Relaxed point defects in Ag2CdGeSe4 (I-42m)

Each is one defect in a periodic cell, named by the atoms that it adds and removes. Nearby atoms may have rearranged, and its site needn't be the most stable one. Unless it was free, the lattice is the bulk crystal's, which may come from another functional.

One Ag vacancy (Ag15Cd8Ge8Se32), relaxed in r2SCAN+rVV10:
63
Lattice="-11.7173 0 0 0 -11.7173 0 17.576 17.576 12.1154" pbc="T T T"
Ge -8.793 -8.798 0.035
Ge -2.924 -8.778 0.035
Ge -8.823 -2.937 0.027
Ge -2.894 -2.922 0.027
Cd -0.041 -5.974 0.135
Cd 0.041 0.115 0.135
Se -7.419 -7.427 1.437
Se -4.298 1.569 1.437
Se -4.227 -4.28 1.47
Se 1.623 -4.332 1.489
Se -7.49 -1.579 1.47
Se -1.623 -1.527 1.489
Se -1.462 -7.716 1.558
Se 1.462 1.857 1.558
Ag -2.749 -5.924 2.901
Ag 2.749 0.065 2.901
Ag -5.859 -2.929 3.029
Ag 0 -2.929 2.987
Ag -5.859 2.929 3.07
Ag 2.864 -6.039 3.157
Ag -2.864 0.181 3.157
Se -1.072 1.467 4.5
Se 1.072 4.391 4.5
Se 4.508 -4.561 4.588
Se -1.36 -4.49 4.62
Se 1.36 -1.369 4.62
Se -4.508 -1.298 4.588
Se 4.456 1.306 4.569
Se -4.456 4.552 4.569
Cd -2.814 2.889 5.923
Cd 2.814 2.97 5.923
Ge -0.01 0.005 6.023
Ge 5.851 0.035 6.031
Ge 5.866 5.823 6.031
Ge 0.01 5.853 6.023
Cd 8.754 -2.918 6.061
Cd 2.963 8.777 6.061
Se 7.228 1.401 7.428
Se 4.49 4.458 7.428
Se 1.373 1.305 7.486
Se 10.344 4.554 7.486
Se 1.354 7.183 7.493
Se 7.15 7.201 7.501
Se 4.567 10.375 7.501
Se 10.363 10.393 7.493
Ag 11.717 2.929 8.999
Ag 5.859 2.929 9.087
Ag 2.943 5.798 9.073
Ag 8.728 5.845 9.1
Ag 11.717 8.788 9.087
Ag 2.99 11.731 9.1
Ag 8.774 11.778 9.073
Ag 5.859 8.788 9.175
Se 13.304 4.221 10.672
Se 7.387 4.298 10.745
Se 4.234 7.415 10.687
Se 10.112 7.434 10.68
Se 13.322 10.142 10.68
Se 7.483 10.161 10.687
Se 4.33 13.277 10.745
Se 10.13 13.355 10.672
Cd 11.728 11.751 12.112
Cd 11.706 17.542 12.112
